Relaxed structures from a DFT study of these cases:
- a single Co adatom on monolayer WSe2
- a 2-atom Co cluster on monolayer WSe2
- a 3-atom Co cluster on monolayer WSe2
- a 4-atom Co cluster on monolayer WSe2
- a 5-atom Co cluster on monolayer WSe2
- a 6-atom Co cluster on monolayer WSe2

They can include metastable forms and reference structures, such as a clean host or a free molecule. Learned potentials proposed many of the starting structures, and made any amorphous part.

A slab (Co5Se32W16, net moment 11 μB), relaxed in r2SCAN+rVV10:
53
Lattice="13.1976 0 0 6.5988 11.4295 0 0 0 21.8" pbc="T T F"
Se 1.658 0.963 1.998
Se 4.955 0.955 2
Se 8.243 0.955 2
Se 11.54 0.964 1.998
Se 3.304 3.813 2.003
Se 6.599 3.81 2.01
Se 9.893 3.812 2.004
Se 13.198 3.81 1.993
Se 4.953 6.665 2.002
Se 8.243 6.665 2.003
Se 11.547 6.655 1.99
Se 14.848 6.656 1.99
Se 6.599 9.515 2
Se 9.897 9.519 2
Se 13.198 9.529 1.984
Se 16.498 9.52 1.998
W 11.563 8.559 3.647
W 14.833 8.56 3.647
W 3.306 0 3.657
W 9.893 -0.001 3.657
W 13.197 0.007 3.651
W 4.949 2.857 3.673
W 8.249 2.857 3.673
W 11.551 2.872 3.666
W 14.845 2.871 3.666
W 6.598 5.715 3.675
W 9.898 5.72 3.666
W 13.198 5.71 3.661
W 16.497 5.719 3.667
W 4.947 8.567 3.666
W 8.251 8.567 3.667
W 13.198 11.424 3.667
Se 4.948 0.948 5.335
Se 8.25 0.948 5.336
Se 1.644 0.959 5.325
Se 11.553 0.96 5.325
Se 3.3 3.817 5.337
Se 6.599 3.808 5.34
Se 9.897 3.817 5.336
Se 13.198 3.814 5.34
Se 4.947 6.669 5.344
Se 8.249 6.667 5.344
Se 11.551 6.665 5.329
Se 14.843 6.667 5.329
Se 6.598 9.536 5.341
Se 9.908 9.516 5.319
Se 13.198 9.516 5.326
Se 16.488 9.515 5.319
Co 8.959 9.922 7.51
Co 17.43 9.923 7.511
Co 1.217 0.511 7.641
Co 11.975 0.512 7.645
Co 6.596 9.969 7.801

A slab (Co5Se32W16, net moment 9 μB), relaxed in r2SCAN+rVV10:
53
Lattice="13.1976 0 0 6.5988 11.4295 0 0 0 21.8" pbc="T T F"
Se 1.66 0.948 2.009
Se 4.939 0.948 2.001
Se 8.253 0.966 2.003
Se 11.551 0.966 2.007
Se 3.298 3.799 1.995
Se 6.596 3.787 1.986
Se 9.9 3.822 2.026
Se 13.198 3.802 1.996
Se 8.264 6.646 2.029
Se 11.537 6.649 2.005
Se 4.941 6.67 1.972
Se 14.841 6.665 1.984
Se 6.595 9.531 1.981
Se 9.898 9.538 1.99
Se 13.209 9.533 1.974
Se 16.501 9.532 1.993
W 3.299 5.715 3.646
W 6.557 5.682 3.642
W 8.248 8.595 3.643
W 11.556 8.584 3.627
W 6.598 0.002 3.656
W 9.901 0.005 3.664
W 1.65 2.856 3.669
W 4.949 2.851 3.666
W 8.234 2.871 3.675
W 11.564 2.872 3.677
W 9.919 5.708 3.696
W 13.207 5.698 3.658
W 4.955 8.57 3.652
W 14.847 8.573 3.651
W 6.602 11.426 3.664
W 9.905 11.427 3.684
Se 8.244 0.949 5.327
Se 11.553 0.95 5.33
Se 1.648 0.953 5.337
Se 4.957 0.952 5.336
Se 3.299 3.814 5.324
Se 6.585 3.809 5.341
Se 13.208 3.813 5.348
Se 4.934 6.664 5.317
Se 8.128 6.701 5.338
Se 14.858 6.667 5.314
Se 6.6 9.525 5.324
Se 9.911 9.481 5.34
Se 13.199 9.529 5.311
Se 16.499 9.521 5.318
Se 9.897 3.768 5.398
Se 11.634 6.736 5.384
Co 9.896 5.817 6.428
Co 10.218 8.057 7.37
Co 8.199 7.046 7.667
Co 9.972 6.114 8.716
Co 9.013 8.411 9.242

A slab (Co5Se32W16, net moment 9 μB), relaxed in r2SCAN+rVV10:
53
Lattice="13.1976 0 0 6.5988 11.4295 0 0 0 21.8" pbc="T T F"
Se 1.661 0.94 2.018
Se 4.938 0.943 2.013
Se 11.552 0.948 1.991
Se 8.264 0.954 1.969
Se 3.278 3.824 1.977
Se 6.612 3.824 1.966
Se 9.904 3.815 1.997
Se 13.196 3.811 2
Se 4.936 6.667 2
Se 8.25 6.675 1.992
Se 11.546 6.676 2.006
Se 14.849 6.669 2.01
Se 6.591 9.517 1.995
Se 9.894 9.544 2.03
Se 13.198 9.497 1.984
Se 16.489 9.514 2.001
W 4.947 2.909 3.622
W 8.244 2.855 3.647
W 13.241 11.397 3.629
W 3.293 0.003 3.697
W 1.659 2.864 3.659
W 11.549 2.851 3.661
W 3.296 5.707 3.674
W 6.599 5.717 3.651
W 9.893 5.721 3.665
W 13.198 5.717 3.669
W 8.227 8.568 3.666
W 11.558 8.581 3.674
W 14.84 8.571 3.675
W 18.142 8.569 3.667
W 6.587 11.409 3.658
W 16.497 11.428 3.654
Se 11.539 0.946 5.324
Se 5.082 1.029 5.282
Se 8.255 0.951 5.317
Se 6.599 3.816 5.313
Se 9.893 3.806 5.318
Se 13.195 3.811 5.329
Se 4.952 6.664 5.33
Se 8.237 6.66 5.329
Se 11.548 6.663 5.334
Se 14.847 6.665 5.339
Se 6.587 9.52 5.338
Se 16.497 9.527 5.331
Se 1.591 0.983 5.381
Se 3.305 3.775 5.352
Se 9.884 9.452 5.409
Se 13.182 9.544 5.364
Co 3.433 0.061 6.448
Co 3.157 2.282 7.423
Co 11.786 10.317 7.499
Co 5.29 1.223 7.665
Co 3.543 0.281 8.758

A slab (Co5Se32W16, net moment 7 μB), relaxed in r2SCAN+rVV10:
53
Lattice="13.1976 0 0 6.5988 11.4295 0 0 0 21.8" pbc="T T F"
Se 1.662 0.95 1.948
Se 8.229 0.956 1.941
Se 11.564 0.963 1.936
Se 3.319 3.792 1.948
Se 13.198 3.803 1.942
Se 14.857 6.607 1.874
Se 4.961 6.658 1.941
Se 8.242 6.662 1.948
Se 11.525 6.679 1.94
Se 6.626 9.519 1.943
Se 13.195 9.517 1.855
Se 16.569 9.551 1.858
Se 4.964 0.936 1.967
Se 6.598 3.808 1.952
Se 9.892 3.809 1.95
Se 9.907 9.522 1.956
W 14.894 8.569 3.444
W 9.902 0.001 3.576
W 1.657 2.858 3.612
W 4.967 2.856 3.623
W 8.236 2.865 3.615
W 11.549 2.859 3.611
W 3.309 5.704 3.6
W 6.599 5.711 3.622
W 9.877 5.717 3.613
W 13.187 5.723 3.583
W 4.966 8.573 3.595
W 8.255 8.552 3.618
W 11.602 8.595 3.595
W 13.218 11.339 3.596
W 6.607 11.426 3.609
W 9.896 11.427 3.628
Se 14.817 6.74 5.204
Co 13.369 9.38 5.159
Se 16.436 9.528 5.21
Se 4.943 0.928 5.295
Se 8.26 0.927 5.28
Se 11.545 0.943 5.261
Se 1.638 0.961 5.282
Se 3.303 3.814 5.28
Se 6.601 3.81 5.295
Se 9.898 3.808 5.278
Se 13.203 3.824 5.264
Se 4.944 6.673 5.269
Se 8.243 6.661 5.293
Se 11.552 6.674 5.285
Se 6.598 9.52 5.275
Se 9.898 9.539 5.3
Co 11.73 8.735 6.607
Co 13.174 11.145 6.551
Co 13.857 7.918 6.991
Co 15.009 9.852 7.06
Se 13.01 9.642 8.395

A slab (Co5Se32W16, net moment 9 μB), relaxed in PBEsol:
53
Lattice="13.0828 0 0 6.5414 11.33 0 0 0 21.6103" pbc="T T F"
Se 3.284 3.785 1.941
Se 13.069 3.785 1.941
Se 8.177 6.595 1.947
Se 1.635 0.948 1.962
Se 4.913 0.943 1.971
Se 8.177 0.936 1.98
Se 11.441 0.943 1.971
Se 6.545 3.771 1.966
Se 9.809 3.771 1.966
Se 4.907 6.611 1.953
Se 11.446 6.611 1.953
Se 14.718 6.616 1.953
Se 6.534 9.436 1.951
Se 9.819 9.436 1.951
Se 13.087 9.449 1.964
Se 16.349 9.449 1.964
W 4.9 2.84 3.635
W 8.177 2.827 3.646
W 11.454 2.84 3.635
W 14.718 2.872 3.606
W 3.271 5.667 3.623
W 6.54 5.665 3.631
W 9.813 5.665 3.631
W 13.082 5.667 3.623
W 8.177 8.488 3.607
W 11.458 8.493 3.63
W 14.718 8.496 3.635
W 17.978 8.493 3.63
W 6.536 11.317 3.626
W 9.817 11.317 3.626
W 13.082 11.323 3.652
W 16.354 11.323 3.652
Se 4.882 0.948 5.326
Se 8.177 0.942 5.325
Se 11.471 0.948 5.326
Se 1.636 0.993 5.275
Se 3.263 3.787 5.307
Se 6.538 3.781 5.311
Se 9.816 3.781 5.311
Se 13.09 3.787 5.307
Se 4.902 6.605 5.303
Se 8.177 6.612 5.298
Se 11.452 6.605 5.303
Se 14.718 6.605 5.301
Se 6.551 9.422 5.309
Se 9.802 9.422 5.309
Se 13.085 9.429 5.32
Se 16.351 9.429 5.32
Co 3.868 0.587 7.42
Co 12.488 0.588 7.419
Co 1.636 0.67 7.509
Co 7.042 10.018 7.51
Co 9.309 10.02 7.509

A slab (Co5Se32W16, net moment 9 μB), relaxed in rev-vdW-DF2:
53
Lattice="13.2181 0 0 6.609 11.4472 0 0 0 21.8338" pbc="T T F"
Se 8.261 0.947 2.009
Se 1.652 0.958 1.992
Se 4.963 0.953 2
Se 11.56 0.953 2
Se 3.318 3.825 1.97
Se 6.613 3.809 1.997
Se 9.91 3.809 1.997
Se 13.204 3.825 1.97
Se 4.959 6.679 1.982
Se 8.261 6.663 1.977
Se 11.564 6.679 1.982
Se 14.87 6.685 1.982
Se 6.602 9.534 1.981
Se 9.921 9.533 1.981
Se 13.222 9.547 1.992
Se 16.518 9.547 1.992
W 14.87 2.903 3.642
W 8.261 8.575 3.645
W 4.95 2.869 3.673
W 8.261 2.856 3.686
W 11.573 2.869 3.674
W 3.305 5.726 3.661
W 6.607 5.723 3.669
W 9.915 5.723 3.669
W 13.217 5.726 3.661
W 11.577 8.58 3.666
W 14.87 8.584 3.672
W 18.163 8.58 3.666
W 6.603 11.434 3.665
W 9.92 11.434 3.665
W 13.218 11.441 3.689
W 16.523 11.441 3.688
Se 1.653 1.003 5.315
Se 8.261 6.679 5.345
Se 11.57 6.674 5.35
Se 14.87 6.674 5.347
Se 4.934 0.957 5.373
Se 8.261 0.951 5.372
Se 11.588 0.957 5.374
Se 3.297 3.828 5.352
Se 6.605 3.82 5.358
Se 9.918 3.82 5.359
Se 13.226 3.828 5.352
Se 4.952 6.674 5.35
Se 6.618 9.518 5.353
Se 9.904 9.518 5.353
Se 13.22 9.527 5.365
Se 16.52 9.527 5.365
Co 3.908 0.592 7.535
Co 12.619 0.593 7.535
Co 1.653 0.675 7.592
Co 7.115 10.116 7.607
Co 9.405 10.119 7.606

A slab (Co5Se32W16, net moment 9 μB), relaxed in PBEsol:
53
Lattice="13.0828 0 0 6.5414 11.33 0 0 0 21.6103" pbc="T T F"
Se 6.542 3.755 1.945
Se 4.898 6.612 1.931
Se 14.712 6.606 1.943
Se 6.536 9.449 1.938
Se 13.09 9.448 1.936
Se 9.813 9.454 1.947
Se 1.646 0.938 1.967
Se 4.896 0.94 1.958
Se 8.182 0.959 1.962
Se 11.45 0.959 1.967
Se 3.269 3.766 1.952
Se 9.816 3.796 1.99
Se 13.082 3.767 1.956
Se 8.197 6.589 1.992
Se 11.432 6.59 1.975
Se 16.355 9.45 1.952
W 6.54 0.002 3.622
W 9.814 0.006 3.631
W 1.636 2.831 3.635
W 4.907 2.828 3.63
W 8.166 2.846 3.644
W 11.462 2.848 3.647
W 6.501 5.635 3.609
W 13.095 5.645 3.625
W 3.271 5.665 3.612
W 4.91 8.495 3.618
W 8.176 8.523 3.609
W 11.448 8.512 3.601
W 14.716 8.497 3.618
W 6.544 11.326 3.63
W 9.821 11.323 3.649
W 9.828 5.658 3.677
Se 1.635 0.944 5.309
Se 4.914 0.945 5.309
Se 8.171 0.939 5.302
Se 11.454 0.94 5.305
Se 3.272 3.781 5.297
Se 6.528 3.778 5.315
Se 13.096 3.779 5.323
Se 4.891 6.607 5.291
Se 14.732 6.608 5.289
Se 8.054 6.652 5.312
Se 6.541 9.441 5.3
Se 9.817 9.399 5.325
Se 13.084 9.448 5.287
Se 16.355 9.438 5.292
Se 9.811 3.721 5.387
Se 11.544 6.678 5.365
Co 9.806 5.747 6.413
Co 10.108 8.034 7.308
Co 8.119 6.966 7.627
Co 9.891 6.122 8.621
Co 8.985 8.309 9.127

A slab (Co5Se32W16, net moment 9 μB), relaxed in rev-vdW-DF2:
53
Lattice="13.2181 0 0 6.609 11.4472 0 0 0 21.8338" pbc="T T F"
Se 1.662 0.948 1.995
Se 4.948 0.949 1.987
Se 8.266 0.968 1.992
Se 11.568 0.969 1.996
Se 3.303 3.805 1.982
Se 6.609 3.795 1.974
Se 9.917 3.834 2.021
Se 13.218 3.805 1.985
Se 4.948 6.68 1.96
Se 8.279 6.658 2.022
Se 11.552 6.659 2.005
Se 14.865 6.675 1.972
Se 6.604 9.546 1.968
Se 13.225 9.546 1.966
Se 16.524 9.548 1.982
Se 9.915 9.55 1.977
W 6.566 5.693 3.646
W 8.26 8.611 3.647
W 11.568 8.6 3.639
W 6.608 0.002 3.66
W 9.915 0.006 3.67
W 1.653 2.859 3.672
W 4.958 2.856 3.668
W 8.25 2.875 3.681
W 11.581 2.877 3.684
W 3.304 5.724 3.65
W 9.93 5.717 3.715
W 13.233 5.703 3.661
W 4.961 8.583 3.655
W 14.869 8.585 3.656
W 6.611 11.443 3.667
W 9.922 11.442 3.685
Se 8.256 0.95 5.349
Se 3.306 3.819 5.343
Se 4.94 6.675 5.338
Se 14.883 6.676 5.336
Se 6.607 9.541 5.345
Se 13.221 9.546 5.334
Se 16.524 9.535 5.339
Se 1.652 0.952 5.355
Se 4.964 0.954 5.355
Se 11.573 0.95 5.352
Se 6.595 3.816 5.361
Se 9.913 3.762 5.431
Se 13.231 3.818 5.369
Se 8.139 6.718 5.357
Se 11.664 6.744 5.407
Se 9.92 9.499 5.367
Co 9.91 5.813 6.485
Co 10.208 8.117 7.415
Co 8.205 7.029 7.711
Co 10.013 6.178 8.711
Co 9.04 8.398 9.232

A slab (Co6Se32W16, net moment 12 μB), relaxed in r2SCAN+rVV10:
54
Lattice="13.1976 0 0 6.5988 11.4295 0 0 0 21.8" pbc="T T F"
Se 1.648 0.948 1.997
Se 4.949 0.945 2.004
Se 8.252 0.953 1.997
Se 11.545 0.959 1.99
Se 3.293 3.814 2.003
Se 6.607 3.814 2.003
Se 9.9 3.813 2.004
Se 13.185 3.814 2
Se 4.946 6.67 1.998
Se 8.26 6.677 1.999
Se 11.548 6.668 2.011
Se 14.847 6.667 2.007
Se 6.604 9.522 1.99
Se 9.901 9.524 2.005
Se 13.202 9.512 2.002
Se 16.495 9.521 1.992
W 4.949 2.857 3.662
W 8.254 2.853 3.665
W 11.543 2.854 3.669
W 14.833 2.855 3.656
W 6.604 5.728 3.654
W 9.896 5.715 3.672
W 13.198 5.714 3.671
W 16.497 5.719 3.667
W 8.247 8.577 3.669
W 11.549 8.573 3.672
W 14.854 8.571 3.672
W 18.147 8.583 3.652
W 9.891 11.427 3.666
W 13.204 11.418 3.656
W 16.504 11.42 3.652
W 19.784 11.425 3.651
Se 8.245 0.945 5.323
Se 11.546 0.946 5.326
Se 1.644 0.958 5.322
Se 4.962 0.951 5.331
Se 3.291 3.799 5.331
Se 6.596 3.823 5.329
Se 9.897 3.81 5.337
Se 13.196 3.807 5.336
Se 4.957 6.668 5.323
Se 8.247 6.671 5.336
Se 11.549 6.667 5.335
Se 14.848 6.665 5.339
Se 6.595 9.53 5.326
Se 9.899 9.526 5.338
Se 13.201 9.524 5.338
Se 16.503 9.526 5.33
Co 2.607 1.502 7.502
Co 7.293 1.507 7.501
Co 4.946 5.562 7.501
Co 4.949 1.484 7.687
Co 3.759 3.543 7.688
Co 6.14 3.545 7.685

A slab (Co6Se32W16, net moment 14 μB), relaxed in r2SCAN+rVV10:
54
Lattice="13.1976 0 0 6.5988 11.4295 0 0 0 21.8" pbc="T T F"
Se 1.649 0.953 2.005
Se 4.951 0.952 2.004
Se 8.241 0.96 1.995
Se 11.556 0.96 1.995
Se 3.299 3.802 1.995
Se 6.601 3.805 1.999
Se 9.898 3.81 2.003
Se 13.197 3.804 1.998
Se 4.954 6.669 2
Se 8.254 6.671 2.001
Se 11.542 6.67 1.999
Se 14.845 6.67 2
Se 6.602 9.524 2.002
Se 9.898 9.521 2.008
Se 13.198 9.524 2.003
Se 16.497 9.523 2
W 9.897 0.017 3.648
W 3.299 -0.001 3.667
W 6.601 0.001 3.667
W 13.194 0 3.666
W 4.951 2.858 3.666
W 8.247 2.857 3.668
W 11.548 2.858 3.667
W 14.845 2.859 3.667
W 3.299 5.709 3.652
W 6.609 5.708 3.657
W 9.898 5.715 3.667
W 13.185 5.708 3.656
W 4.949 8.573 3.663
W 8.246 8.569 3.671
W 11.548 8.568 3.67
W 14.846 8.573 3.666
Se 1.649 0.952 5.33
Se 4.95 0.952 5.331
Se 8.252 0.953 5.331
Se 11.544 0.953 5.329
Se 3.3 3.812 5.329
Se 6.599 3.81 5.333
Se 9.898 3.811 5.331
Se 13.196 3.812 5.332
Se 4.947 6.659 5.322
Se 8.249 6.663 5.333
Se 11.549 6.663 5.334
Se 14.849 6.656 5.323
Se 6.598 9.526 5.335
Se 9.899 9.525 5.332
Se 13.198 9.525 5.336
Se 16.499 9.544 5.318
Co 4.443 7.009 7.661
Co 15.322 7.016 7.656
Co 16.5 9.114 7.705
Co 16.476 6.338 9.509
Co 15.348 8.367 9.529
Co 17.632 8.357 9.531

A slab (Co6Se32W16, net moment 12 μB), relaxed in r2SCAN+rVV10:
54
Lattice="13.1976 0 0 6.5988 11.4295 0 0 0 21.8" pbc="T T F"
Se 1.64 0.949 1.992
Se 4.957 0.946 1.992
Se 8.249 0.948 2.002
Se 11.545 0.948 2.002
Se 3.301 3.82 1.993
Se 6.603 3.813 2
Se 9.897 3.808 1.995
Se 13.193 3.812 2
Se 4.946 6.672 2.002
Se 8.248 6.669 1.995
Se 11.55 6.667 1.995
Se 14.851 6.67 2.002
Se 6.594 9.526 2.002
Se 9.898 9.519 2
Se 13.204 9.524 2.002
Se 16.497 9.524 2.002
W 3.297 0.008 3.645
W 1.658 2.855 3.645
W 4.943 2.851 3.646
W 8.258 2.851 3.663
W 11.536 2.851 3.661
W 6.599 5.729 3.662
W 9.898 5.715 3.664
W 13.199 5.726 3.662
W 16.498 5.72 3.672
W 8.238 8.567 3.663
W 11.56 8.565 3.661
W 14.853 8.574 3.669
W 18.143 8.576 3.669
W 13.202 11.426 3.671
W 16.496 11.424 3.669
W 19.791 11.428 3.671
Se 4.949 0.948 5.344
Se 1.646 0.954 5.344
Se 8.25 0.951 5.339
Se 11.543 0.951 5.338
Se 3.302 3.812 5.344
Se 6.595 3.81 5.311
Se 9.898 3.812 5.333
Se 13.199 3.807 5.31
Se 4.95 6.672 5.338
Se 8.251 6.667 5.333
Se 11.547 6.666 5.333
Se 14.848 6.669 5.339
Se 6.597 9.524 5.339
Se 9.901 9.527 5.31
Se 13.201 9.521 5.338
Se 16.497 9.525 5.34
Co 5.67 3.214 7.464
Co 14.175 3.302 7.463
Co 9.848 10.623 7.464
Co 2.103 1.231 7.693
Co 4.479 1.204 7.692
Co 3.314 3.276 7.693

A slab (Co6Se32W16, net moment 12 μB), relaxed in r2SCAN+rVV10:
54
Lattice="13.1976 0 0 6.5988 11.4295 0 0 0 21.8" pbc="T T F"
Se 1.639 0.938 2.022
Se 4.938 0.948 2.008
Se 11.569 0.941 2.003
Se 8.231 0.954 1.971
Se 3.303 3.803 2.007
Se 6.593 3.81 2.006
Se 9.879 3.822 1.968
Se 13.222 3.816 1.984
Se 4.952 6.671 2.01
Se 8.243 6.675 1.996
Se 11.551 6.671 1.989
Se 14.852 6.668 1.991
Se 6.601 9.539 2.022
Se 9.902 9.527 1.994
Se 13.198 9.52 1.994
Se 16.502 9.506 1.986
W 11.538 2.897 3.617
W 9.899 5.721 3.649
W 16.466 11.419 3.625
W 1.652 2.848 3.669
W 8.257 2.847 3.651
W 4.949 2.852 3.675
W 6.603 5.718 3.671
W 13.203 5.726 3.655
W 16.492 5.716 3.668
W 8.269 8.576 3.664
W 11.547 8.571 3.661
W 14.846 8.564 3.657
W 18.145 8.581 3.673
W 6.611 11.425 3.702
W 9.895 11.409 3.676
W 13.197 11.423 3.658
Se 4.955 0.942 5.334
Se 8.253 0.937 5.334
Se 11.455 1.024 5.31
Se 3.301 3.813 5.337
Se 6.612 3.803 5.33
Se 9.902 3.817 5.329
Se 13.191 3.808 5.312
Se 4.946 6.663 5.334
Se 8.261 6.665 5.328
Se 11.549 6.667 5.324
Se 14.845 6.67 5.333
Se 9.909 9.514 5.346
Se 13.197 9.518 5.327
Se 16.498 9.544 5.336
Se 1.684 0.966 5.392
Se 6.611 9.478 5.376
Co 13.059 0.028 6.708
Co 12.584 3.112 7.513
Co 17.577 10.42 7.47
Co 9.169 0.755 7.617
Co 10.128 3.109 7.652
Co 11.382 1.219 7.881

A slab (Co6Se32W16, net moment 10 μB), relaxed in r2SCAN+rVV10:
54
Lattice="13.1976 0 0 6.5988 11.4295 0 0 0 21.8" pbc="T T F"
Se 1.65 0.958 1.973
Se 4.947 0.963 1.979
Se 8.249 0.96 1.977
Se 11.55 0.963 1.978
Se 3.301 3.832 2.019
Se 6.597 3.806 1.984
Se 9.899 3.806 1.983
Se 13.195 3.832 2.019
Se 4.928 6.655 2.019
Se 8.249 6.66 1.99
Se 11.569 6.655 2.019
Se 6.595 9.518 1.988
Se 9.902 9.518 1.988
Se 13.19 9.528 1.967
Se 16.504 9.528 1.967
Se 14.847 6.643 2.075
W 3.3 0.005 3.642
W 6.598 0.001 3.64
W 9.899 0.001 3.64
W 13.198 0.005 3.642
W 14.847 8.635 3.644
W 1.65 2.852 3.65
W 4.966 2.856 3.661
W 8.249 2.86 3.655
W 11.531 2.856 3.661
W 3.324 5.69 3.713
W 6.602 5.693 3.655
W 9.896 5.692 3.655
W 13.174 5.69 3.713
W 8.249 8.568 3.652
W 11.566 8.586 3.657
W 18.129 8.586 3.657
Se 1.649 0.935 5.311
Se 4.958 0.941 5.311
Se 11.539 0.941 5.311
Se 8.249 0.952 5.306
Se 6.605 3.803 5.334
Se 9.892 3.803 5.334
Se 8.248 6.661 5.314
Se 6.601 9.536 5.31
Se 9.896 9.536 5.31
Se 13.197 9.552 5.327
Se 16.497 9.552 5.327
Se 3.293 3.693 5.412
Se 13.203 3.692 5.411
Se 5.026 6.705 5.37
Se 11.471 6.704 5.37
Se 14.847 6.802 5.392
Co 3.312 5.675 6.487
Co 13.186 5.674 6.49
Co 14.849 4.443 7.626
Co 14.847 6.836 7.822
Co 3.287 5.598 8.797
Co 13.213 5.595 8.798

A slab (Co6Se32W16, net moment 10 μB), relaxed in r2SCAN+rVV10:
54
Lattice="13.1976 0 0 6.5988 11.4295 0 0 0 21.8" pbc="T T F"
Se 8.262 0.948 2.028
Se 1.666 0.961 1.981
Se 4.965 0.952 2.015
Se 11.529 0.96 1.996
Se 3.309 3.806 2.002
Se 6.611 3.798 2.013
Se 9.888 3.819 1.996
Se 13.196 3.803 1.984
Se 4.953 6.645 1.99
Se 14.848 6.647 1.966
Se 8.253 6.679 2.006
Se 11.536 6.672 1.994
Se 6.612 9.525 1.992
Se 9.885 9.521 2.006
Se 13.165 9.542 1.979
Se 16.482 9.549 2.002
W 13.203 0.012 3.632
W 13.197 5.713 3.643
W 4.953 8.566 3.625
W 14.793 8.553 3.618
W 3.299 -0.001 3.665
W 9.912 0.014 3.684
W 1.65 2.855 3.658
W 4.955 2.859 3.677
W 8.274 2.861 3.68
W 11.534 2.878 3.654
W 6.616 5.71 3.665
W 9.897 5.717 3.671
W 16.489 5.713 3.661
W 8.247 8.573 3.687
W 11.541 8.576 3.665
W 13.209 11.411 3.683
Se 4.949 0.947 5.336
Se 1.651 0.951 5.319
Se 3.294 3.81 5.331
Se 6.609 3.809 5.338
Se 9.908 3.818 5.349
Se 13.198 3.821 5.314
Se 4.964 6.675 5.31
Se 8.252 6.667 5.346
Se 11.554 6.666 5.323
Se 14.828 6.667 5.313
Se 16.449 9.409 5.313
Se 9.901 9.53 5.34
Se 13.197 9.507 5.337
Se 6.553 9.557 5.332
Se 8.24 0.962 5.41
Se 11.641 1.002 5.378
Co 16.626 11.335 6.423
Co 18.639 10.113 7.404
Co 5.105 7.747 7.483
Co 16.451 9.198 7.64
Co 16.935 11.149 8.715
Co 17.894 9.048 9.397

A slab (Co6Se32W16, net moment 10 μB), relaxed in r2SCAN+rVV10:
54
Lattice="13.1976 0 0 6.5988 11.4295 0 0 0 21.8" pbc="T T F"
Se 6.603 3.805 1.948
Se 9.909 3.797 1.946
Se 4.954 6.646 1.93
Se 11.564 6.619 1.866
Se 8.259 6.664 1.928
Se 6.614 9.543 1.918
Se 13.202 9.533 1.855
Se 9.873 9.563 1.858
Se 4.995 0.945 1.988
Se 8.216 0.924 2.032
Se 1.643 0.969 1.959
Se 11.534 0.954 1.976
Se 3.311 3.811 1.981
Se 13.204 3.803 1.971
Se 14.86 6.691 1.962
Se 16.475 9.526 1.989
W 11.545 8.569 3.453
W 9.911 0.011 3.65
W 1.656 2.86 3.638
W 4.977 2.869 3.64
W 8.248 2.907 3.625
W 11.539 2.864 3.638
W 3.314 5.731 3.633
W 6.609 5.714 3.605
W 9.925 5.725 3.585
W 13.203 5.734 3.605
W 5.013 8.54 3.58
W 8.276 8.588 3.574
W 14.725 8.598 3.615
W 6.598 11.418 3.623
W 9.902 11.427 3.6
W 13.153 11.282 3.659
Se 8.278 6.687 5.244
Se 11.585 6.746 5.232
Se 16.557 9.445 5.207
Se 9.978 9.519 5.226
Se 1.659 0.94 5.282
Se 4.923 0.929 5.311
Se 11.588 0.966 5.344
Se 3.308 3.82 5.298
Se 6.608 3.841 5.302
Se 13.2 3.834 5.286
Se 9.912 3.858 5.29
Se 4.981 6.667 5.283
Se 14.832 6.696 5.315
Se 6.641 9.507 5.271
Se 8.248 1.054 5.35
Co 12.868 9.246 5.407
Co 13.321 11.231 6.427
Co 16.382 11.254 6.505
Co 14.884 8.876 6.646
Se 12.812 9.358 7.83
Co 16.773 9.668 8.104
Co 14.752 10.624 8.203

A slab (Co6Se32W16, net moment 12 μB), relaxed in PBEsol:
54
Lattice="13.0828 0 0 6.5414 11.33 0 0 0 21.6103" pbc="T T F"
Se 1.627 0.939 1.951
Se 4.915 0.939 1.952
Se 8.179 0.947 1.955
Se 11.444 0.947 1.954
Se 3.271 3.786 1.952
Se 6.549 3.781 1.963
Se 9.812 3.776 1.968
Se 13.075 3.781 1.962
Se 4.911 6.61 1.954
Se 8.176 6.609 1.968
Se 11.448 6.61 1.968
Se 14.714 6.611 1.954
Se 6.542 9.438 1.954
Se 9.813 9.433 1.963
Se 13.081 9.438 1.955
Se 16.353 9.442 1.951
W 3.271 0.002 3.616
W 1.637 2.831 3.615
W 4.904 2.831 3.616
W 8.181 2.824 3.638
W 11.444 2.824 3.637
W 6.536 5.673 3.638
W 9.812 5.665 3.645
W 13.088 5.672 3.637
W 16.353 5.682 3.628
W 8.168 8.498 3.637
W 11.457 8.498 3.639
W 14.722 8.5 3.628
W 17.985 8.5 3.627
W 13.097 11.322 3.629
W 16.353 11.326 3.627
W 19.609 11.321 3.628
Se 1.621 0.936 5.304
Se 4.919 0.936 5.305
Se 8.183 0.935 5.312
Se 11.441 0.934 5.312
Se 3.27 3.793 5.304
Se 6.533 3.772 5.31
Se 9.812 3.773 5.316
Se 13.092 3.771 5.31
Se 4.901 6.62 5.312
Se 8.174 6.612 5.315
Se 11.451 6.609 5.316
Se 14.723 6.619 5.312
Se 6.53 9.441 5.312
Se 13.095 9.441 5.313
Se 16.354 9.442 5.305
Se 9.811 9.451 5.31
Co 5.492 3.181 7.404
Co 14.117 3.175 7.407
Co 9.81 10.648 7.404
Co 2.103 1.218 7.577
Co 4.428 1.222 7.576
Co 3.262 3.234 7.577
